Relaxed structures from a DFT study of Ni on Se's site in free-standing monolayer InSe

They can include metastable forms and reference structures, such as a clean host or a free molecule. Learned potentials proposed many of the starting structures, and made any amorphous part.

A slab (In72NiSe71, charge +2), relaxed in r2SCAN+rVV10:
144
Lattice="24.0428 0 0 -12.0214 20.8217 0 0 0 21" pbc="T T F"
Se -0.001 2.313 7.756
Se -0.002 9.29 7.847
Se -5.981 19.645 7.847
Se 5.981 19.647 7.846
Se 4.048 2.302 7.878
Se 8.025 2.312 7.877
Se 12.02 2.321 7.904
Se 16.015 2.313 7.877
Se 19.993 2.3 7.877
Se -2.015 5.824 7.89
Se 2.014 5.825 7.878
Se 6.025 5.792 7.874
Se 10.018 5.781 7.909
Se 14.023 5.781 7.907
Se 18.014 5.792 7.881
Se -4.015 9.267 7.88
Se 4.011 9.264 7.876
Se 8.012 9.255 7.909
Se 12.021 9.254 7.937
Se 16.029 9.256 7.906
Se -6.017 12.721 7.897
Se -2.014 12.723 7.897
Se 2.008 12.722 7.903
Se 6.017 12.719 7.904
Se 10.015 12.724 7.907
Se 14.028 12.724 7.906
Se -8.007 16.182 7.879
Se -4.014 16.186 7.898
Se -0.004 16.193 7.939
Se 4.012 16.188 7.91
Se 8.007 16.183 7.876
Se 12.019 16.176 7.88
Se -9.987 19.633 7.883
Se 9.983 19.633 7.873
Se -2.003 19.671 7.903
Se 2 19.673 7.91
In 24.038 0.001 9.015
In 2.001 3.468 9.019
In 22.04 3.463 9.022
In 0.004 7 9.125
In -7.963 20.794 9.124
In 7.965 20.792 9.126
In 8.008 0.005 9.162
In 12.017 0.013 9.173
In 16.036 0.006 9.162
In 6.047 3.488 9.151
In 10.015 3.468 9.18
In 14.025 3.469 9.18
In 17.995 3.485 9.152
In 8.02 6.943 9.177
In 12.021 6.929 9.184
In 16.017 6.947 9.178
In 4.041 6.963 9.151
In 19.998 6.967 9.153
In -6.012 10.415 9.18
In -2.007 10.409 9.162
In 2.006 10.403 9.162
In 6.007 10.409 9.18
In 10.008 10.416 9.184
In 14.035 10.416 9.184
In -8.011 13.878 9.18
In -4.02 13.874 9.173
In -0.005 13.859 9.167
In 4.016 13.871 9.173
In 8.014 13.882 9.18
In 12.022 13.869 9.177
In -6.015 17.349 9.161
In 10.012 17.312 9.152
In 14.029 17.307 9.152
In -2.026 17.358 9.167
In 2.016 17.359 9.167
In 6.021 17.354 9.162
In -0.005 0.139 11.817
In -1.879 3.39 11.826
In 1.877 3.397 11.821
In 7.998 0.009 11.947
In 16.046 0.01 11.948
In 6.016 3.491 11.939
In 18.027 3.489 11.94
In 4.028 6.934 11.939
In 20.01 6.939 11.941
In 0.003 6.979 11.91
In -2.006 10.398 11.948
In 2.004 10.393 11.947
In 10.031 17.338 11.939
In 14.011 17.331 11.94
In -6.023 17.356 11.947
In 6.029 17.361 11.948
In -7.98 20.804 11.909
In 7.982 20.802 11.91
In 12.017 0.013 11.961
In 10.004 3.466 11.967
In 14.036 3.467 11.967
In 8.015 6.94 11.964
In 12.021 6.927 11.974
In 16.021 6.945 11.964
In -6.006 10.407 11.967
In 6 10.401 11.966
In 10.006 10.417 11.974
In 14.036 10.418 11.974
In -8.015 13.888 11.967
In -4.02 13.874 11.961
In -0.005 13.856 11.958
In 4.015 13.871 11.961
In 8.018 13.892 11.967
In 12.022 13.874 11.964
In -2.029 17.36 11.958
In 2.019 17.36 11.959
Ni 0.003 2.306 13.09
Se 3.927 2.323 13.107
Se 20.112 2.321 13.112
Se -1.974 5.71 13.097
Se 1.973 5.71 13.107
Se -10.067 19.728 13.1
Se 10.064 19.728 13.112
Se 7.986 2.312 13.238
Se 12.02 2.319 13.236
Se 16.054 2.313 13.239
Se 6.003 5.779 13.237
Se 10.009 5.778 13.24
Se 14.03 5.778 13.243
Se 18.035 5.78 13.233
Se -3.995 9.234 13.235
Se -0.002 9.245 13.235
Se 3.992 9.23 13.237
Se 8.005 9.249 13.24
Se 12.021 9.254 13.221
Se 16.036 9.251 13.244
Se -6.015 12.722 13.243
Se -2.012 12.71 13.225
Se 2.006 12.709 13.219
Se 6.015 12.721 13.235
Se 10.016 12.732 13.242
Se 14.026 12.732 13.243
Se -8.026 16.215 13.235
Se -4.024 16.195 13.224
Se -0.004 16.193 13.186
Se 4.022 16.196 13.213
Se 8.028 16.217 13.238
Se 12.02 16.2 13.233
Se -6.02 19.668 13.234
Se -2.016 19.675 13.219
Se 2.013 19.677 13.213
Se 6.02 19.669 13.238

A slab (In72NiSe71, charge +2), relaxed in r2SCAN+rVV10:
144
Lattice="24.0428 0 0 -12.0214 20.8217 0 0 0 21" pbc="T T F"
Se 0.002 2.323 7.757
Se 0.001 9.291 7.842
Se -5.981 19.657 7.848
Se 5.978 19.654 7.848
Se 4.047 2.312 7.884
Se 8.027 2.32 7.875
Se 12.02 2.328 7.893
Se 16.013 2.319 7.875
Se 19.993 2.309 7.879
Se -2.013 5.834 7.869
Se 2.014 5.831 7.877
Se 6.025 5.8 7.876
Se 10.018 5.786 7.906
Se 14.024 5.786 7.905
Se 18.017 5.799 7.879
Se -4.013 9.271 7.873
Se 4.014 9.27 7.872
Se 8.012 9.262 7.905
Se 12.021 9.26 7.937
Se 16.03 9.262 7.904
Se -6.019 12.726 7.901
Se -2.013 12.726 7.91
Se 2.013 12.725 7.91
Se 6.018 12.724 7.9
Se 10.014 12.73 7.906
Se 14.027 12.73 7.906
Se -8.007 16.191 7.878
Se -4.014 16.197 7.909
Se 4.013 16.194 7.909
Se 8.006 16.189 7.879
Se 12.021 16.183 7.885
Se -9.988 19.643 7.883
Se 9.986 19.642 7.886
Se -2.002 19.683 7.902
Se 1.999 19.682 7.902
Se 0 16.202 7.955
In 0 0.015 9.023
In -2 3.479 9.016
In 1.998 3.478 9.03
In 17.993 3.493 9.149
In -0.001 7 9.126
In 20.007 6.969 9.148
In -7.966 20.803 9.128
In 7.962 20.802 9.127
In 8.008 0.016 9.162
In 12.02 0.025 9.173
In 16.031 0.015 9.161
In 6.049 3.496 9.151
In 10.02 3.473 9.178
In 14.021 3.473 9.177
In 12.021 6.934 9.181
In 4.038 6.97 9.151
In 8.022 6.951 9.175
In 16.019 6.951 9.174
In -6.008 10.414 9.177
In -2.004 10.4 9.161
In 2.007 10.4 9.162
In 6.007 10.414 9.178
In 10.006 10.421 9.182
In 14.035 10.421 9.182
In -8.015 13.889 9.178
In -4.022 13.88 9.172
In 0.001 13.863 9.168
In 4.022 13.878 9.173
In 8.013 13.887 9.179
In 12.021 13.874 9.177
In 10.012 17.317 9.154
In 14.03 17.319 9.153
In -6.022 17.364 9.162
In -2.025 17.376 9.168
In 2.025 17.375 9.168
In 6.02 17.361 9.163
In -0.001 0.16 11.825
In -1.884 3.412 11.815
In 1.87 3.406 11.832
In 7.999 0.019 11.948
In 16.041 0.017 11.948
In 6.017 3.499 11.939
In 18.024 3.496 11.938
In 4.025 6.94 11.938
In 20.02 6.94 11.937
In 0 6.98 11.91
In -2.002 10.39 11.947
In 2.004 10.39 11.947
In 10.03 17.343 11.943
In 14.012 17.344 11.942
In -6.03 17.37 11.949
In 6.028 17.367 11.95
In -7.983 20.814 11.913
In 7.981 20.812 11.912
In 12.02 0.025 11.96
In 10.009 3.471 11.965
In 14.032 3.472 11.965
In 8.017 6.948 11.962
In 12.021 6.932 11.971
In 16.024 6.948 11.961
In -6.001 10.406 11.965
In 6.001 10.405 11.966
In 10.005 10.421 11.972
In 14.037 10.422 11.971
In -8.018 13.898 11.967
In -4.022 13.88 11.96
In 0.001 13.86 11.959
In 4.022 13.878 11.961
In 8.017 13.896 11.968
In 12.021 13.88 11.964
In -2.028 17.378 11.959
In 2.027 17.376 11.959
Ni -0.015 2.325 13.101
Se 3.93 2.333 13.108
Se 20.112 2.332 13.107
Se -1.973 5.718 13.114
Se 1.973 5.721 13.115
Se -10.066 19.736 13.106
Se 10.064 19.735 13.107
Se 7.988 2.322 13.238
Se 12.021 2.326 13.243
Se 16.052 2.321 13.236
Se 6.004 5.788 13.235
Se 10.01 5.784 13.238
Se 14.032 5.784 13.239
Se 18.039 5.787 13.23
Se -3.994 9.236 13.238
Se 0 9.247 13.24
Se 3.994 9.235 13.24
Se 8.006 9.256 13.241
Se 12.021 9.259 13.216
Se 16.037 9.256 13.24
Se -6.017 12.725 13.236
Se -2.011 12.712 13.212
Se 2.011 12.711 13.213
Se 6.016 12.724 13.239
Se 10.016 12.737 13.242
Se 14.026 12.737 13.241
Se -8.026 16.222 13.238
Se -4.024 16.204 13.214
Se -0.001 16.202 13.171
Se 4.022 16.202 13.215
Se 8.025 16.221 13.238
Se 12.021 16.206 13.232
Se -6.019 19.678 13.238
Se -2.014 19.688 13.221
Se 2.011 19.687 13.221
Se 6.016 19.677 13.236

A slab (In72NiSe71, charge +2), relaxed in r2SCAN+rVV10:
144
Lattice="24.0428 0 0 -12.0214 20.8217 0 0 0 21" pbc="T T F"
Se 0.01 2.321 7.752
Se 4.056 2.304 7.831
Se 2.019 5.832 7.829
Se 0.003 9.288 7.842
Se -5.979 19.649 7.842
Se 5.977 19.646 7.846
Se 8.026 2.314 7.873
Se 12.026 2.319 7.899
Se 16.016 2.312 7.87
Se 20.004 2.311 7.902
Se -2.004 5.829 7.879
Se 6.023 5.792 7.861
Se 10.022 5.783 7.917
Se 14.03 5.784 7.9
Se 18.02 5.8 7.878
Se -4.01 9.27 7.876
Se 4.014 9.264 7.872
Se 8.016 9.259 7.912
Se 12.029 9.26 7.929
Se 16.033 9.261 7.89
Se -6.014 12.722 7.891
Se -2.009 12.725 7.901
Se 2.015 12.726 7.905
Se 6.02 12.725 7.897
Se 10.019 12.728 7.895
Se 14.033 12.724 7.888
Se -8 16.182 7.877
Se -4.008 16.19 7.897
Se 0.005 16.198 7.935
Se 4.012 16.191 7.89
Se 8.005 16.183 7.871
Se 12.028 16.173 7.885
Se -9.978 19.641 7.888
Se 9.997 19.639 7.908
Se -1.997 19.673 7.9
Se 2.004 19.671 7.889
In 0.018 0.021 9.027
In -1.979 3.479 9.028
In 2.026 3.485 8.996
In 6.036 3.486 9.138
In 17.987 3.495 9.146
In 0.024 6.992 9.118
In 4.032 6.955 9.139
In 20.012 6.968 9.146
In 10.013 17.298 9.147
In 14.04 17.313 9.148
In -7.953 20.819 9.118
In 7.958 20.794 9.121
In 8.012 0.006 9.155
In 12.029 0.008 9.168
In 16.026 0.005 9.158
In 10.018 3.461 9.172
In 14.029 3.472 9.173
In 8.011 6.941 9.167
In 12.031 6.937 9.175
In 16.021 6.958 9.17
In -6.011 10.415 9.173
In -2 10.405 9.158
In 2.008 10.403 9.156
In 6.005 10.415 9.172
In 10.017 10.422 9.176
In 14.044 10.422 9.177
In -8.011 13.876 9.173
In -4.018 13.876 9.168
In 0.001 13.866 9.164
In 4.022 13.883 9.168
In 8.018 13.88 9.174
In 12.031 13.858 9.171
In 6.014 17.348 9.158
In -6.01 17.356 9.158
In -2.017 17.361 9.164
In 2.026 17.365 9.164
In 0.018 0.178 11.834
In -1.846 3.403 11.835
In 1.922 3.426 11.789
In 4.049 0.003 11.903
In 8.001 0.008 11.942
In 16.035 0.008 11.943
In 6.002 3.489 11.926
In 18.016 3.498 11.934
In 4.017 6.925 11.927
In 20.024 6.94 11.935
In 0.02 6.972 11.902
In -1.999 10.395 11.944
In 2.005 10.392 11.942
In 10.03 17.323 11.936
In 14.021 17.338 11.937
In -6.019 17.363 11.944
In 6.021 17.354 11.943
In 7.973 20.802 11.907
In 12.028 0.008 11.956
In 10.005 3.459 11.96
In 14.037 3.469 11.961
In 8.004 6.937 11.956
In 12.03 6.934 11.967
In 16.025 6.955 11.957
In -6.005 10.407 11.961
In 5.996 10.405 11.96
In 10.014 10.422 11.967
In 14.046 10.423 11.966
In -8.015 13.885 11.961
In -4.019 13.876 11.956
In 0.001 13.863 11.955
In 4.021 13.882 11.956
In 8.021 13.888 11.961
In 12.03 13.863 11.958
In -2.02 17.363 11.954
In 2.028 17.366 11.954
Ni 0.056 2.35 13.096
Se 3.929 2.329 13.131
Se 20.116 2.331 13.078
Se -1.964 5.721 13.105
Se 1.976 5.71 13.133
Se -10.053 19.731 13.095
Se 10.071 19.727 13.071
Se 7.981 2.316 13.225
Se 12.024 2.318 13.228
Se 16.053 2.312 13.234
Se 5.997 5.777 13.23
Se 10.012 5.78 13.216
Se 14.036 5.781 13.235
Se 18.039 5.787 13.224
Se -3.993 9.236 13.229
Se 0.003 9.241 13.23
Se 3.994 9.224 13.226
Se 8.008 9.252 13.221
Se 12.028 9.258 13.213
Se 16.038 9.255 13.245
Se -6.013 12.722 13.237
Se -2.007 12.712 13.213
Se 2.013 12.711 13.208
Se 6.017 12.723 13.231
Se 10.02 12.734 13.241
Se 14.031 12.731 13.248
Se -8.02 16.214 13.229
Se -4.019 16.198 13.217
Se 0.004 16.198 13.182
Se 4.022 16.199 13.224
Se 8.024 16.214 13.234
Se 12.027 16.196 13.219
Se -6.019 19.673 13.23
Se -2.011 19.679 13.213
Se 2.015 19.676 13.225
Se 6.014 19.667 13.229

A slab (In72NiSe71, charge +2, net moment 2 μB), relaxed in r2SCAN+rVV10:
144
Lattice="24.0428 0 0 -12.0214 20.8217 0 0 0 21" pbc="T T F"
Se 0.003 2.316 7.744
Se 4.038 2.301 7.835
Se 20.004 2.3 7.834
Se -2.006 5.818 7.837
Se 2.008 5.816 7.836
Se -9.988 19.645 7.834
Se 9.989 19.644 7.832
Se 8.017 2.316 7.887
Se 12.022 2.319 7.897
Se 16.026 2.316 7.887
Se 6.012 5.784 7.886
Se 10.014 5.776 7.927
Se 14.031 5.776 7.925
Se 18.031 5.784 7.886
Se -4.011 9.254 7.888
Se 0.001 9.266 7.872
Se 4.011 9.254 7.887
Se 8.006 9.255 7.926
Se 16.037 9.254 7.92
Se -6.017 12.721 7.898
Se -2.012 12.718 7.917
Se 2.013 12.718 7.914
Se 6.016 12.722 7.898
Se 10.015 12.733 7.923
Se 14.029 12.732 7.92
Se -8.015 16.191 7.887
Se -4.016 16.19 7.916
Se 4.016 16.19 7.914
Se 8.015 16.191 7.887
Se 12.022 16.193 7.886
Se -5.999 19.659 7.871
Se -2.003 19.675 7.912
Se 2.004 19.675 7.913
Se 5.999 19.658 7.871
Se 12.023 9.255 7.967
Se 0.001 16.195 7.956
In 0 0.002 8.992
In -2.001 3.468 8.996
In 2.005 3.47 9.006
In 0.002 6.954 9.127
In -8.002 20.817 9.126
In 8.003 20.815 9.125
In 8.003 0.009 9.167
In 12.022 0.015 9.18
In 16.04 0.009 9.167
In 6.016 3.471 9.154
In 10.017 3.453 9.184
In 14.027 3.454 9.184
In 18.027 3.471 9.153
In -4.01 6.943 9.153
In 4.011 6.943 9.154
In 8.003 6.934 9.181
In 12.023 6.919 9.189
In 16.04 6.937 9.181
In -5.998 10.415 9.185
In -2.005 10.394 9.168
In 2.006 10.395 9.168
In 5.995 10.417 9.185
In 10 10.424 9.189
In 14.048 10.424 9.189
In -8.004 13.889 9.184
In -4.022 13.872 9.18
In 0.002 13.857 9.175
In 4.021 13.873 9.18
In 8.003 13.89 9.185
In 12.024 13.892 9.181
In -10.017 17.347 9.153
In 10.017 17.347 9.152
In -6.026 17.358 9.167
In -2.023 17.365 9.174
In 2.025 17.364 9.174
In 6.025 17.357 9.167
In 2.043 3.491 11.799
In 21.993 3.495 11.789
In 12.022 20.767 11.784
In 4.009 0.002 11.909
In 20.034 -0.001 11.907
In 6.004 3.476 11.943
In 18.038 3.475 11.942
In 0.002 6.939 11.91
In 4.008 6.93 11.943
In 20.035 6.93 11.942
In 10.026 17.357 11.941
In 14.016 17.356 11.942
In 7.995 0.01 11.954
In 12.022 0.015 11.966
In 16.048 0.01 11.954
In 10.01 3.451 11.971
In 14.034 3.453 11.971
In 8 6.933 11.97
In 12.024 6.917 11.98
In 16.043 6.935 11.97
In -5.994 10.41 11.972
In -2.001 10.385 11.955
In 2.003 10.387 11.955
In 5.991 10.412 11.972
In 9.998 10.425 11.98
In 14.049 10.425 11.98
In -8.006 13.896 11.971
In -4.022 13.872 11.967
In 0.001 13.854 11.967
In 4.021 13.873 11.967
In 8.005 13.897 11.972
In 12.024 13.897 11.97
In -6.031 17.365 11.953
In -2.025 17.366 11.966
In 2.027 17.365 11.966
In 6.03 17.364 11.954
Ni -0.005 2.309 12.901
Se 3.942 2.318 13.185
Se 7.985 2.314 13.242
Se 16.059 2.314 13.242
Se 20.102 2.316 13.182
Se -1.973 5.72 13.182
Se 1.975 5.723 13.186
Se 5.991 5.772 13.237
Se 10.006 5.773 13.233
Se 14.039 5.773 13.236
Se 18.053 5.771 13.237
Se -3.993 9.226 13.242
Se 0.001 9.221 13.227
Se 3.993 9.227 13.243
Se 8 9.249 13.234
Se 16.044 9.249 13.241
Se 12.023 9.255 13.202
Se -2.01 12.705 13.221
Se 2.011 12.706 13.224
Se 10.016 12.742 13.237
Se 14.028 12.741 13.241
Se -8.031 16.221 13.241
Se -4.026 16.198 13.22
Se 0.001 16.195 13.185
Se 4.026 16.198 13.223
Se 8.031 16.221 13.241
Se 12.021 16.22 13.236
Se -10.056 19.724 13.18
Se -6.038 19.681 13.226
Se -2.015 19.68 13.224
Se 2.016 19.68 13.224
Se 6.038 19.68 13.225
Se 10.055 19.723 13.181
Se 12.022 2.316 13.256
Se -6.015 12.722 13.255
Se 6.014 12.723 13.256

A slab (In72NiSe71, charge +1, net moment 1 μB), relaxed in r2SCAN+rVV10:
144
Lattice="24.0428 0 0 -12.0214 20.8217 0 0 0 21" pbc="T T F"
Se -0.002 2.312 7.754
Se 4.038 2.299 7.842
Se 19.999 2.299 7.84
Se -2.01 5.821 7.84
Se 2.006 5.819 7.842
Se -9.991 19.642 7.84
Se 9.987 19.642 7.84
Se 8.021 2.312 7.893
Se 12.019 2.314 7.903
Se 16.017 2.312 7.892
Se 6.017 5.788 7.886
Se 10.018 5.784 7.904
Se 14.02 5.784 7.903
Se 18.022 5.788 7.886
Se -4.013 9.262 7.893
Se -0.002 9.275 7.873
Se 4.008 9.262 7.893
Se 8.014 9.256 7.904
Se 12.019 9.254 7.907
Se 16.024 9.256 7.903
Se -6.013 12.724 7.902
Se -2.006 12.729 7.894
Se 2.002 12.729 7.894
Se 6.009 12.723 7.903
Se 10.015 12.721 7.904
Se 14.023 12.721 7.903
Se -8.011 16.187 7.893
Se -4.005 16.191 7.894
Se -0.002 16.194 7.896
Se 4.001 16.191 7.894
Se 8.007 16.187 7.893
Se 12.019 16.185 7.886
Se -5.995 19.654 7.872
Se -2.001 19.663 7.894
Se 1.996 19.662 7.894
Se 5.99 19.654 7.873
In 2.004 3.471 9.005
In 22.034 3.471 8.999
In 12.019 20.817 9.003
In -0.002 6.965 9.127
In -7.995 20.809 9.127
In 7.992 20.809 9.126
In 12.019 -0.001 9.175
In 6.022 3.476 9.151
In 10.02 3.472 9.179
In 14.018 3.472 9.178
In 18.016 3.475 9.15
In 4.017 6.949 9.151
In 8.02 6.945 9.176
In 12.019 6.942 9.183
In 16.018 6.945 9.175
In 20.022 6.949 9.151
In -2.007 10.42 9.164
In 2.002 10.42 9.165
In 6.013 10.413 9.179
In 10.017 10.41 9.184
In 14.021 10.409 9.183
In 18.025 10.414 9.178
In -4.009 13.881 9.175
In -0.002 13.884 9.173
In 4.004 13.881 9.176
In 8.012 13.876 9.179
In 12.019 13.872 9.176
In 16.027 13.875 9.178
In -6.005 17.346 9.165
In -2.003 17.35 9.173
In 1.999 17.35 9.173
In 6.001 17.345 9.165
In 10.013 17.336 9.151
In 14.025 17.336 9.151
In -4.001 20.817 9.165
In 3.996 20.818 9.164
In 2.052 3.498 11.798
In 21.977 3.505 11.792
In 12.02 20.759 11.796
In 6.013 3.48 11.939
In 18.024 3.48 11.938
In 4.016 6.938 11.939
In 20.021 6.94 11.939
In -0.002 6.953 11.909
In -2.004 10.413 11.95
In 10.022 17.343 11.939
In 14.016 17.342 11.939
In -8.005 20.815 11.909
In 4.004 20.819 11.95
In 8.002 20.815 11.909
In 12.019 -0.001 11.961
In 10.014 3.471 11.965
In 14.024 3.472 11.965
In 8.017 6.943 11.963
In 12.019 6.941 11.97
In 16.02 6.944 11.962
In 1.999 10.413 11.95
In 6.009 10.408 11.966
In 10.016 10.41 11.97
In 14.022 10.41 11.969
In 18.028 10.409 11.965
In -4.008 13.881 11.961
In -0.002 13.882 11.959
In 4.004 13.881 11.961
In 8.014 13.881 11.965
In 12.019 13.874 11.962
In 16.024 13.881 11.965
In -6.01 17.352 11.95
In -2.005 17.351 11.959
In 2.001 17.351 11.959
In 6.006 17.352 11.95
In -4.009 20.818 11.95
Ni -0.008 2.314 12.873
Se 3.947 2.316 13.178
Se 7.991 2.311 13.229
Se 12.019 2.312 13.239
Se 16.047 2.311 13.229
Se 20.092 2.317 13.178
Se -1.98 5.732 13.178
Se 1.975 5.731 13.177
Se 5.998 5.778 13.23
Se 10.012 5.782 13.244
Se 14.027 5.782 13.243
Se 18.04 5.778 13.229
Se -3.998 9.237 13.228
Se -0.003 9.234 13.221
Se 3.992 9.236 13.229
Se 8.009 9.251 13.244
Se 12.019 9.254 13.246
Se 16.029 9.251 13.243
Se -6.012 12.725 13.239
Se -2.005 12.718 13.234
Se 2 12.718 13.234
Se 6.007 12.724 13.239
Se 10.016 12.728 13.244
Se 14.022 12.728 13.243
Se -8.025 16.213 13.228
Se -4.014 16.198 13.234
Se -0.002 16.194 13.236
Se 4.01 16.198 13.234
Se 8.021 16.213 13.229
Se 12.019 16.206 13.229
Se -10.051 19.713 13.178
Se -6.03 19.674 13.221
Se -2.011 19.667 13.234
Se 2.007 19.667 13.234
Se 6.026 19.675 13.219
Se 10.048 19.714 13.179

A slab (In72NiSe71, charge +1, net moment 3 μB), relaxed in r2SCAN+rVV10:
144
Lattice="24.0428 0 0 -12.0214 20.8217 0 0 0 21" pbc="T T F"
Se 4.141 2.277 7.712
Se 2.04 5.914 7.715
Se 6.052 5.807 7.835
Se 8.083 2.305 7.851
Se 12.05 2.309 7.894
Se 16.036 2.302 7.913
Se 20.024 2.283 7.946
Se 0.141 2.398 7.932
Se -2.003 5.78 7.943
Se 10.051 5.791 7.883
Se 14.042 5.783 7.916
Se 18.03 5.78 7.906
Se -4.012 9.248 7.913
Se -0.006 9.277 7.856
Se 4.035 9.316 7.851
Se 8.038 9.279 7.883
Se 12.04 9.264 7.914
Se 16.036 9.256 7.93
Se -6.019 12.72 7.933
Se -2.014 12.723 7.901
Se 1.998 12.736 7.888
Se 10.026 12.739 7.917
Se 14.031 12.73 7.93
Se 6.022 12.75 7.895
Se -8.022 16.193 7.914
Se -4.013 16.185 7.901
Se -0.008 16.189 7.9
Se 3.998 16.193 7.906
Se 8.009 16.206 7.913
Se 12.018 16.195 7.907
Se -5.992 19.646 7.856
Se -10.019 19.668 7.944
Se -1.995 19.652 7.888
Se 1.999 19.656 7.906
Se 5.992 19.653 7.901
Se 9.987 19.671 7.951
In 2.321 3.65 9.008
In 4.068 0.038 9.116
In 8.026 -0.001 9.144
In 6.077 3.478 9.081
In 22.021 3.462 9.118
In 0.062 6.972 9.115
In 4.048 6.993 9.082
In 8.047 6.959 9.141
In 2.009 10.419 9.144
In 12.008 20.815 9.115
In 10.053 3.478 9.162
In 14.031 3.469 9.189
In 18.002 3.485 9.195
In 12.036 6.949 9.184
In 16.03 6.944 9.2
In 20.009 6.952 9.191
In -6.007 10.41 9.21
In -1.999 10.413 9.172
In 6.036 10.436 9.162
In 10.033 10.419 9.184
In 14.033 10.415 9.205
In -8.013 13.884 9.211
In -4.007 13.88 9.192
In -0.007 13.878 9.176
In 4.003 13.877 9.175
In 8.017 13.887 9.19
In 12.026 13.88 9.2
In -2.009 17.345 9.176
In 1.99 17.343 9.183
In 5.991 17.342 9.19
In 10.016 17.317 9.196
In 14.022 17.323 9.193
In -6.006 17.352 9.172
In -0.005 20.819 9.175
In 3.99 20.809 9.19
In 7.951 20.787 9.232
Ni 0.074 2.358 10.415
In 7.989 0.007 11.932
In 4.002 0.062 11.892
In 1.963 3.441 11.854
In 6.017 3.493 11.869
In 10.02 3.476 11.947
In 0.05 6.902 11.891
In 4.031 6.933 11.869
In 8.041 6.955 11.926
In 1.998 10.383 11.932
In 6.017 10.408 11.948
In 14.019 3.465 11.976
In 18.013 3.472 11.976
In 12.033 6.946 11.97
In 16.038 6.938 11.988
In 20.057 6.851 11.973
In -5.992 10.386 11.998
In -1.998 10.383 11.956
In 10.028 10.417 11.97
In 14.036 10.416 11.991
In -8.026 13.909 11.999
In -4.013 13.877 11.976
In -0.015 13.863 11.962
In 3.99 13.856 11.96
In 8.008 13.878 11.976
In 12.025 13.89 11.988
In -2.026 17.345 11.962
In 1.975 17.334 11.969
In 5.975 17.324 11.977
In 10.01 17.334 11.978
In -6.03 17.368 11.956
In 13.96 17.414 11.974
In -0.03 20.818 11.96
In 3.967 20.803 11.977
In 7.914 20.765 12.008
In -0.217 0.372 12.06
In 22.248 3.091 12.063
Se -1.902 5.551 13.069
Se 2.037 5.729 13.147
Se -10.166 19.869 13.07
Se 7.988 2.326 13.192
Se 12.008 2.31 13.239
Se 20.031 2.279 13.228
Se 3.98 2.368 13.151
Se 6.017 5.786 13.163
Se 10.019 5.786 13.226
Se -3.969 9.177 13.239
Se 0.002 9.186 13.205
Se 4.005 9.223 13.192
Se 8.018 9.252 13.227
Se -2.013 12.693 13.24
Se 1.986 12.685 13.225
Se 6.002 12.714 13.238
Se -4.037 16.2 13.24
Se -0.029 16.177 13.24
Se 3.975 16.165 13.245
Se -8.061 16.265 13.24
Se -6.066 19.698 13.206
Se -2.044 19.667 13.225
Se 1.963 19.651 13.245
Se 9.989 19.683 13.223
Se 16.026 2.297 13.252
Se 14.032 5.778 13.251
Se 18.045 5.763 13.271
Se 16.037 9.247 13.268
Se 12.026 9.256 13.252
Se -6.015 12.721 13.254
Se 10.017 12.732 13.252
Se 14.024 12.735 13.268
Se 8 16.2 13.253
Se 12.01 16.216 13.273
Se 5.94 19.623 13.288
